Relaxed point defects in KAlTe2 (C2/c)

Each is one defect in a periodic cell, named by the atoms that it adds and removes. Nearby atoms may have rearranged, and its site needn't be the most stable one. Unless it was free, the lattice is the bulk crystal's, which may come from another functional.

One Te vacancy (Al16K16Te31, charge +2), relaxed in r2SCAN+rVV10:
63
Lattice="0 -11.8102 0 -11.8105 0 -0.0046 2.9388 0 -16.1174" pbc="T T T"
Te -6.64 -6.699 -15.06
Te -3.699 -3.616 -15.105
Te -0.406 -1.077 -15.085
Te -9.04 -10.102 -14.956
K -4.013 -9.268 -14.468
K -1.049 -6.269 -14.403
K 2.297 -3.888 -14.436
K -6.329 -0.958 -14.395
Al 0.487 -10.747 -14.041
Al -5.222 -5.074 -13.544
Al -2.219 -2.184 -13.466
Al -8.06 -8.181 -13.407
Te -0.968 -9.452 -12.445
Te -9.593 -6.605 -12.058
Te -3.719 -6.635 -12.107
Te -6.84 -3.582 -12.13
Te -0.551 -3.643 -12.059
Te -3.689 -0.515 -12.073
Te -6.426 -9.522 -11.813
Al 0.643 -8.191 -10.772
Al -5.163 -2.178 -10.688
Al -2.199 -5.108 -10.642
Al -7.886 -10.763 -10.177
K -3.411 -9.312 -9.762
K -6.398 -6.302 -9.824
K -9.641 -3.814 -9.769
K -1.045 -0.995 -9.791
Te 1.652 -10.108 -9.236
Te -0.831 -6.768 -9.118
Te -3.73 -3.67 -9.064
Te -6.969 -1.053 -9.073
Te -2.344 -11.195 -7.082
Te -5.503 -8.36 -7.111
Te 0.777 -2.159 -7.066
Te -8.185 -5.256 -6.993
K 1 -7.955 -6.293
K -2.104 -5.044 -6.169
K -5.17 -2.205 -6.214
K -8.108 -11.029 -6.075
Al -3.795 -9.628 -5.555
Al -9.615 -3.655 -5.459
Al -0.734 -0.716 -5.47
Al -6.684 -6.733 -5.403
Te -2.106 -8.102 -4.301
Te 0.728 -10.878 -4.067
Te -5.159 -11.228 -4.033
Te -11.056 -5.238 -3.988
Te -5.174 -5.123 -4.022
Te -8.023 -2.213 -4
Te -2.338 -2.198 -4.041
Te -8.217 -8.072 -3.769
Al -3.641 -6.748 -2.676
Al -0.733 -3.63 -2.584
Al -9.642 -0.7 -2.616
Al -6.535 -9.621 -2.529
K -2.199 -11.043 -1.987
K -8.189 -5.058 -1.864
K -11.308 -8.007 -1.779
K -5.18 -2.179 -1.833
Te -2.161 -5.258 -1.081
Te -8.044 -11.147 -1.017
Te -4.805 -8.389 -0.965
Te -11.207 -2.046 -0.987

One Te vacancy (Al16K16Te31, charge -2), relaxed in r2SCAN+rVV10:
63
Lattice="0 -11.8102 0 -11.8105 0 -0.0046 2.9388 0 -16.1174" pbc="T T T"
Te 2.594 -10.136 -15.323
Te -3.975 -3.556 -15.073
Te -0.613 -0.935 -15.05
Te -7.173 -6.375 -14.871
K -3.301 -9.897 -14.316
K -0.965 -6.495 -14.299
K 2.22 -3.694 -14.083
K -6.665 -0.79 -14.136
Al 0.913 -11.067 -13.547
Al -2.248 -2.305 -13.503
Al -8.406 -8.417 -13.353
Al -5.415 -5.069 -13.429
Te -6.284 -9.657 -12.284
Te -0.497 -9.309 -12.287
Te -3.795 -6.67 -12.157
Te -0.659 -3.845 -12.121
Te -3.614 -0.62 -12.071
Te -9.542 -0.763 -11.859
Te -6.857 -3.621 -11.772
Al 1.6 -7.587 -11.581
Al -7.966 -10.824 -10.656
Al -2.298 -5.225 -10.544
Al -5.126 -2.1 -10.508
K -6.724 -6.798 -10.091
K -3.416 -9.411 -9.969
K -0.726 -0.781 -10.044
K 1.555 -4.612 -9.617
Te -9.317 -9.067 -9.311
Te -1.106 -6.806 -8.953
Te -3.515 -3.479 -8.997
Te -6.348 -0.361 -8.997
Te -5.154 -8.054 -7.069
Te 0.941 -2.008 -7.11
Te -2.169 -11.053 -7.05
Te -7.917 -4.974 -7.05
K 0.532 -8.344 -6.455
K -8.265 -11.042 -6.328
K -5.337 -2.31 -6.302
K -2.47 -5.332 -6.192
Al -3.726 -9.589 -5.503
Al -6.658 -6.646 -5.457
Al -9.559 -3.614 -5.499
Al -0.7 -0.757 -5.477
Te 0.707 -5.284 -4.214
Te -5.227 -11.202 -4.094
Te -8.322 -8.109 -4.08
Te -2.324 -2.26 -4.088
Te -2.135 -8.177 -3.983
Te 0.663 -10.974 -3.92
Te -5.26 -5.071 -3.903
Te -8.025 -2.212 -3.921
Al -6.704 -9.594 -2.651
Al -3.728 -6.689 -2.563
Al -0.708 -3.73 -2.646
Al -9.659 -0.76 -2.5
K -2.357 -11.091 -1.852
K -11.149 -8.022 -1.69
K -8.333 -5.18 -1.741
K -5.17 -2.245 -1.719
Te -8.177 -11.002 -0.996
Te -5.235 -8.156 -1.007
Te -2.159 -5.243 -1.031
Te -11.038 -2.378 -0.968

One K vacancy (Al16K15Te32, charge -1), relaxed in r2SCAN+rVV10:
63
Lattice="0 -11.8102 0 -11.8105 0 -0.0046 2.9388 0 -16.1174" pbc="T T T"
Te 2.198 -9.59 -15.146
Te -6.906 -6.384 -15.086
Te -3.686 -3.704 -15.145
Te -0.49 -0.987 -15.082
K 2.204 -3.704 -14.299
K -0.824 -6.745 -14.234
K -6.533 -0.629 -14.243
Al 0.779 -11.089 -13.526
Al -8.175 -8.101 -13.535
Al -5.188 -5.124 -13.531
Al -2.197 -2.266 -13.531
Te -6.518 -9.555 -12.144
Te -0.87 -9.632 -12.132
Te -3.729 -6.779 -12.144
Te -6.732 -3.615 -12.062
Te -9.528 -0.833 -12.064
Te -3.652 -0.617 -12.134
Te 2.144 -6.554 -12.044
Te -0.652 -3.762 -12.048
Al -8.09 -10.994 -10.651
Al 0.705 -8.204 -10.631
Al -2.298 -5.21 -10.642
Al -5.088 -2.185 -10.634
K -3.702 -9.609 -9.962
K -6.648 -6.626 -10.006
K -0.727 -0.737 -9.998
K -9.59 -3.686 -9.893
Te -0.847 -6.748 -9.064
Te -6.544 -0.627 -9.072
Te -9.602 -9.614 -9.011
Te -3.699 -3.71 -9.009
Te -2.234 -11.102 -7.083
Te -5.163 -8.103 -7.125
Te -8.147 -5.184 -7.079
Te 0.708 -2.238 -7.092
K 0.731 -8.097 -6.258
K -5.16 -2.189 -6.262
K -8.123 -11.096 -6.17
K -2.202 -5.169 -6.15
Al -3.698 -9.571 -5.521
Al -6.621 -6.645 -5.51
Al -9.623 -3.691 -5.492
Al -0.747 -0.761 -5.486
Te -5.158 -11.164 -4.063
Te 0.717 -10.966 -4.05
Te -8.222 -8.115 -4.073
Te -2.107 -8.135 -4.036
Te -11.055 -5.276 -3.998
Te -5.176 -5.048 -4.041
Te -8.019 -2.238 -4.045
Te -2.335 -2.206 -4.003
Al -6.627 -9.571 -2.596
Al -3.737 -6.682 -2.584
Al -0.721 -3.667 -2.551
Al -9.6 -0.736 -2.597
K -2.266 -11.039 -1.861
K -8.058 -5.247 -1.859
K -10.997 -8.163 -1.777
K -5.253 -2.093 -1.764
Te -8.101 -11.069 -1.039
Te -5.21 -8.111 -0.973
Te -2.219 -5.198 -1.02
Te -11.076 -2.17 -0.973

One Al vacancy (Al15K16Te32, charge -3), relaxed in r2SCAN+rVV10:
63
Lattice="0 -11.8102 0 -11.8105 0 -0.0046 2.9388 0 -16.1174" pbc="T T T"
Te 1.833 -9.23 -15.24
Te -6.915 -6.285 -15.177
Te -1.088 -0.481 -15.168
Te -3.492 -3.907 -15.107
K -3.598 -9.714 -14.236
K 2.3 -3.788 -14.236
K -0.763 -6.63 -14.099
K -6.604 -0.785 -14.098
Al 0.697 -11.008 -13.596
Al -8.196 -8.081 -13.612
Al -5.152 -5.219 -13.517
Al -2.18 -2.244 -13.522
Te -6.552 -9.604 -12.491
Te 2.219 -0.838 -12.467
Te -0.872 -9.546 -12.029
Te -3.746 -6.82 -12.004
Te 2.157 -6.511 -12.04
Te -6.646 -3.714 -12.037
Te -0.575 -3.644 -12.013
Te -3.679 -0.745 -12.042
Al -2.236 -5.153 -10.654
Al 0.808 -8.19 -10.515
Al -5.15 -2.241 -10.448
K -6.984 -7.159 -9.987
K -0.226 -0.396 -9.972
K -4.215 -9.972 -9.919
K -9.246 -3.212 -9.927
Te -0.752 -6.609 -9.071
Te -6.657 -0.748 -9.057
Te -9.566 -9.626 -9.003
Te -3.622 -3.75 -8.954
Te -2.223 -11.056 -7.076
Te -4.971 -7.977 -7.081
Te -8.132 -5.171 -7.079
Te 0.599 -2.404 -7.081
K 0.716 -8.118 -6.374
K -5.186 -2.202 -6.356
K -8.111 -11.113 -6.327
K -2.194 -5.235 -6.172
Al -3.652 -9.558 -5.452
Al -6.598 -6.634 -5.534
Al -9.633 -3.734 -5.47
Al -0.761 -0.787 -5.539
Te 0.741 -10.984 -4.147
Te -8.203 -8.144 -4.143
Te -5.141 -11.159 -4.018
Te -5.175 -5.043 -4.032
Te -8.036 -2.241 -4.029
Te -2.344 -2.226 -4.045
Te -2.08 -8.164 -3.883
Te -11.043 -5.312 -3.923
Al -6.642 -9.562 -2.601
Al -0.736 -3.659 -2.56
Al -9.648 -0.742 -2.629
Al -3.731 -6.642 -2.542
K -2.083 -11.228 -1.802
K -8.038 -5.248 -1.847
K -5.164 -2.242 -1.768
K -10.849 -8.319 -1.715
Te -8.202 -11.021 -1.056
Te -5.323 -8.002 -0.963
Te -2.319 -5.055 -0.992
Te -11.168 -2.085 -0.98

One interstitial Te atom (Al16K16Te33, charge -2), loosely relaxed in r2SCAN+rVV10:
65
Lattice="0 -11.8102 0 -11.8105 0 -0.0046 2.9388 0 -16.1174" pbc="T T T"
Te -3.821 -3.599 -15.49
Te 2.189 -9.593 -15.196
Te -6.699 -6.657 -15.145
Te -0.741 -0.679 -15.14
K -3.676 -9.642 -14.355
K 2.25 -3.749 -14.36
K -0.852 -6.542 -14.157
K -6.487 -0.901 -14.162
Al -8.168 -8.162 -13.564
Al 0.766 -11.038 -13.545
Al -5.211 -5.172 -13.529
Al -2.219 -2.192 -13.536
Te -6.577 -9.618 -12.127
Te -0.815 -9.587 -12.089
Te -3.704 -7.098 -12.091
Te 2.201 -6.586 -12.09
Te -3.692 -3.703 -12.117
Te -0.291 -3.685 -12.118
Te -9.583 -0.823 -12.12
Te -3.686 -0.304 -12.053
Te -7.093 -3.702 -12.041
Al -2.204 -5.175 -10.666
Al -8.153 -11.051 -10.649
Al 0.764 -8.156 -10.615
Al -5.151 -2.224 -10.625
K -6.559 -6.562 -10.035
K -0.837 -0.845 -10.032
K -3.708 -9.604 -9.817
K -9.624 -3.706 -9.823
Te -9.595 -9.613 -9
Te -0.708 -6.643 -9.034
Te -6.672 -0.71 -9.041
Te -3.634 -3.664 -8.715
Te -5.189 -8.116 -7.089
Te -8.149 -5.203 -7.055
Te 0.729 -2.191 -7.087
Te -2.199 -11.064 -7.049
K 0.731 -8.117 -6.274
K -8.125 -11.083 -6.186
K -5.216 -2.162 -6.222
K -2.196 -5.208 -6.107
Al -3.708 -9.573 -5.502
Al -6.631 -6.651 -5.484
Al -9.62 -3.669 -5.507
Al -0.735 -0.752 -5.478
Te -5.164 -11.158 -4.03
Te 0.724 -10.963 -4.026
Te -8.229 -8.124 -4.041
Te -2.116 -8.139 -4.017
Te -11.067 -5.261 -4.03
Te -5.187 -5.057 -4.024
Te -8.021 -2.226 -4.041
Te -2.323 -2.207 -4.018
Al -6.634 -9.57 -2.569
Al -3.723 -6.657 -2.584
Al -0.721 -3.664 -2.564
Al -9.614 -0.758 -2.591
K -2.214 -11.075 -1.867
K -8.164 -5.22 -1.936
K -11.078 -8.111 -1.798
K -5.122 -2.155 -1.837
Te -8.159 -11.049 -1.029
Te -5.158 -8.121 -0.971
Te -2.204 -5.196 -1.026
Te -11.085 -2.182 -0.978

One interstitial K atom (Al16K17Te32, charge +1), relaxed in r2SCAN+rVV10:
65
Lattice="0 -11.8102 0 -11.8105 0 -0.0046 2.9388 0 -16.1174" pbc="T T T"
Te -3.646 -3.696 -15.069
Te 2.441 -9.748 -15.017
Te -6.695 -6.67 -15.027
Te -0.666 -0.891 -15.021
K 2.135 -3.695 -14.255
K -4.088 -9.395 -14.239
K -0.971 -6.294 -14.112
K -6.7 -0.65 -14.135
Al 0.767 -11.097 -13.483
Al -5.196 -5.122 -13.519
Al -8.147 -8.092 -13.353
Al -2.285 -2.227 -13.378
Te -0.923 -9.494 -12.343
Te -6.812 -3.622 -12.154
Te 2.197 -0.882 -12.052
Te -3.758 -6.707 -12.043
Te 2.107 -6.514 -11.984
Te -3.753 -0.576 -11.976
Te -6.615 -9.529 -11.794
Te -0.695 -3.614 -11.829
Al 0.599 -8.166 -10.645
Al -5.248 -2.222 -10.592
Al -8.26 -11.085 -10.515
Al -2.351 -5.132 -10.509
K -0.708 -0.538 -9.891
K -3.576 -9.453 -9.781
K -6.559 -6.446 -9.849
K -9.489 -3.55 -9.785
Te -9.959 -9.792 -9.003
Te -0.98 -6.812 -9.026
Te -6.851 -0.879 -8.984
Te -3.965 -3.805 -8.935
Te -8.437 -5.425 -7.084
Te 0.403 -2.44 -7.092
Te -5.295 -8.288 -6.955
Te -2.336 -11.074 -6.87
K -7.962 -10.866 -6.163
K 0.588 -8.149 -6.205
K -4.929 -1.826 -6.211
K -2.217 -5.119 -6.129
Al -6.755 -6.668 -5.498
Al -9.741 -3.739 -5.538
Al -0.786 -0.82 -5.423
Al -3.77 -9.571 -5.241
Te -8.02 -2.196 -4.297
Te -5.261 -4.951 -4.228
Te -11.054 -11.037 -4.05
Te -8.376 -8.096 -4.033
Te 0.67 -5.357 -4.007
Te -2.337 -2.228 -3.854
Te -2.265 -8.109 -3.686
Te -5.126 -11.061 -3.57
Al -9.528 -0.842 -2.661
Al -3.958 -6.452 -2.553
Al -0.718 -3.776 -2.509
Al -6.826 -9.417 -2.45
K -8.24 -5.031 -1.959
K -11.045 -8.156 -1.751
K -5.256 -2.249 -1.777
K -1.262 -0.157 -1.44
Te -8.221 -11.096 -0.972
Te -10.745 -2.524 -0.98
Te -5.834 -7.46 -0.921
Te -2.398 -5.064 -0.938
K -3.477 -9.66 -0.639

One interstitial Al atom (Al17K16Te32, charge +3), relaxed in r2SCAN+rVV10:
65
Lattice="0 -11.8102 0 -11.8105 0 -0.0046 2.9388 0 -16.1174" pbc="T T T"
Te -3.669 -3.556 -15.198
Al -3.67 -0.863 -15.187
Te -0.948 -0.676 -15.206
Te 1.985 -9.386 -15.122
Te -6.805 -6.49 -15.091
K -4.146 -8.869 -14.484
K -7.451 -0.219 -14.512
K 2.294 -3.938 -14.359
K -0.585 -6.713 -14.229
Al 0.542 -10.834 -13.483
Al -8.23 -8.061 -13.483
Al -5.367 -4.959 -13.515
Al -2.026 -2.356 -13.415
Te -3.773 -0.531 -12.497
Te -6.906 -3.395 -12.192
Te 1.975 -0.775 -12.188
Te -6.617 -9.587 -12.124
Te -1.106 -9.447 -12.087
Te -3.804 -6.482 -12.129
Te -0.448 -3.807 -12.103
Te -9.614 -6.532 -11.903
Al -5.237 -2.059 -10.768
Al -8.291 -11.025 -10.711
Al 0.606 -8.136 -10.577
Al -2.238 -5.044 -10.632
K -6.666 -6.683 -9.88
K -3.741 -9.566 -9.765
K -0.659 -0.65 -9.837
K -9.507 -3.667 -9.729
Te -3.456 -3.203 -9.231
Te -6.611 -0.549 -9.174
Te -9.815 -9.732 -9.048
Te -0.937 -6.655 -9.038
Te -2.039 -11.043 -6.994
Te -5.453 -8.473 -7.007
Te -8.121 -5.353 -6.966
Te 1.109 -1.96 -7.024
K -5.248 -2.366 -6.349
K 0.83 -8.144 -6.238
K -2.243 -5.166 -6.195
K -8.088 -11.104 -6.069
Al -3.715 -9.716 -5.48
Al -9.494 -3.682 -5.467
Al -6.695 -6.88 -5.359
Al -0.526 -0.698 -5.419
Te -2.075 -8.173 -4.178
Te -11.037 -5.315 -4.162
Te -2.156 -2.246 -4.119
Te -5.062 -11.393 -3.972
Te -5.167 -5.272 -4.022
Te -7.837 -2.334 -3.936
Te -10.965 -10.994 -3.75
Te -8.184 -8.244 -3.663
Al -3.615 -6.8 -2.606
Al -0.646 -3.759 -2.638
Al -9.553 -0.999 -2.553
Al -6.351 -9.688 -2.526
K -2.181 -11.057 -1.97
K -4.731 -2.628 -1.96
K -8.205 -5.171 -1.931
K -11.348 -7.856 -1.807
Te -2.203 -5.196 -1.064
Te -4.769 -8.443 -0.891
Te -10.861 -2.536 -0.932
Te -7.961 -11.259 -0.832

Te in place of one Al atom (Al15K16Te33, charge +1), relaxed in r2SCAN+rVV10:
64
Lattice="0 -11.8102 0 -11.8105 0 -0.0046 2.9388 0 -16.1174" pbc="T T T"
Te -3.975 -3.486 -15.152
Te 2.08 -9.571 -15.132
Te -6.604 -6.643 -15.095
Te -0.901 -0.518 -15.091
K -3.567 -9.666 -14.324
K 2.363 -3.781 -14.285
K -0.487 -6.891 -14.185
K -6.608 -0.96 -14.118
Al -8.128 -8.171 -13.599
Al -2.301 -2.193 -13.611
Al -5.161 -5.135 -13.475
Al 0.719 -11.046 -13.434
Te -0.631 -3.751 -12.373
Te -6.515 -9.683 -12.248
Te -3.636 -6.748 -12.093
Te -9.539 -6.55 -12.139
Te -3.699 -0.614 -12.099
Te -9.609 -0.86 -12.018
Te -0.814 -9.612 -11.871
Te -6.729 -3.75 -11.885
Al -8.091 -11.031 -10.657
Al -2.147 -5.11 -10.728
Al 0.853 -8.09 -10.581
Al -5.086 -2.207 -10.58
K -6.698 -6.809 -9.982
K -0.862 -0.934 -9.978
K -3.828 -9.696 -9.886
K -9.77 -3.837 -9.91
Te -0.537 -6.414 -9.096
Te -3.416 -3.537 -9.05
Te -6.493 -0.578 -9.061
Te -9.322 -9.392 -9.008
Te 1.03 -1.959 -7.15
Te -2.144 -10.965 -7.083
Te -7.994 -5.042 -7.102
Te -5.147 -8.152 -7.018
K 0.385 -8.367 -6.381
K -5.333 -2.414 -6.387
K -8.179 -11.165 -6.18
K -2.42 -5.471 -6.236
Al -0.662 -0.729 -5.585
Al -6.607 -6.593 -5.525
Al -9.539 -3.592 -5.525
Al -3.684 -9.63 -5.424
Te 0.716 -5.301 -4.278
Te -2.281 -2.306 -4.282
Te -5.06 -11.43 -4.104
Te -8.372 -7.976 -4.131
Te -5.175 -5.019 -4.066
Te 0.684 -10.939 -4.03
Te -7.987 -2.2 -3.91
Te -2.261 -8.239 -3.741
Al -0.721 -3.73 -2.729
Al -9.713 -0.769 -2.607
Te -6.647 -9.567 -2.481
Al -3.807 -6.565 -2.475
K -8.282 -5.043 -1.873
K -1.965 -11.442 -1.815
K -11.206 -7.984 -1.744
K -4.836 -2.541 -1.666
Te -2.178 -5.105 -1.036
Te -11.147 -2.276 -1.046
Te -8.694 -10.863 -0.877
Te -5.575 -7.339 -0.73

Al in place of one K atom (Al17K15Te32, charge +2), loosely relaxed in r2SCAN+rVV10:
64
Lattice="0 -11.8102 0 -11.8105 0 -0.0046 2.9388 0 -16.1174" pbc="T T T"
Te -6.443 -6.785 -15.167
Te -3.653 -4.014 -15.225
Te 2.369 -9.796 -15.126
Al -3.732 -6.736 -15.128
Te -0.522 -1.011 -15.107
K -0.075 -7.108 -14.379
K 2.117 -3.517 -14.334
K -6.755 -0.615 -14.259
Al 0.785 -11.179 -13.495
Al -7.995 -8.389 -13.461
Al -2.067 -2.426 -13.548
Al -5.347 -5.065 -13.425
Te -3.677 -6.907 -12.413
Te -3.658 -0.822 -12.305
Te -0.85 -9.657 -12.156
Te -0.543 -3.972 -12.168
Te -9.416 -6.647 -12.135
Te -6.912 -3.601 -12.122
Te -6.364 -9.753 -12.037
Te -9.606 -0.894 -11.931
Al 0.819 -8.258 -10.709
Al -2.191 -5.325 -10.747
Al -5.101 -2.29 -10.706
Al -8.065 -11.094 -10.568
K -0.822 -0.778 -9.965
K -3.652 -9.704 -9.841
K -6.777 -6.873 -9.811
K -9.682 -3.836 -9.783
Te -0.8 -6.835 -9.169
Te -3.891 -4.084 -9.215
Te -6.459 -0.739 -9.074
Te -9.495 -9.552 -9.007
Te 0.799 -2.053 -7.132
Te -2.182 -10.952 -6.969
Te -5.047 -7.952 -6.953
Te -7.984 -5.036 -7.007
K -5.214 -2.354 -6.282
K -8.146 -11.085 -6.159
K 0.528 -8.265 -6.245
K -2.416 -5.309 -6.163
Al -9.643 -3.604 -5.543
Al -0.726 -0.731 -5.467
Al -3.709 -9.527 -5.364
Al -6.628 -6.577 -5.371
Te 0.622 -5.266 -4.226
Te -2.389 -2.224 -4.111
Te -8.045 -2.139 -4.076
Te 0.699 -10.936 -3.972
Te -8.285 -8.033 -3.965
Te -5.19 -11.094 -3.907
Te -2.228 -8.16 -3.701
Te -5.323 -4.994 -3.737
Al -0.766 -3.677 -2.68
Al -9.611 -0.709 -2.568
Al -6.795 -9.588 -2.54
Al -3.785 -6.556 -2.399
K -8.528 -4.89 -2.022
K -2.083 -11.313 -1.852
K -11.123 -8.08 -1.836
K -5.356 -1.983 -1.76
Te -2.202 -5.086 -0.95
Te -11.047 -2.295 -1.042
Te -8.159 -11.068 -0.918
Te -5.251 -8.175 -0.691
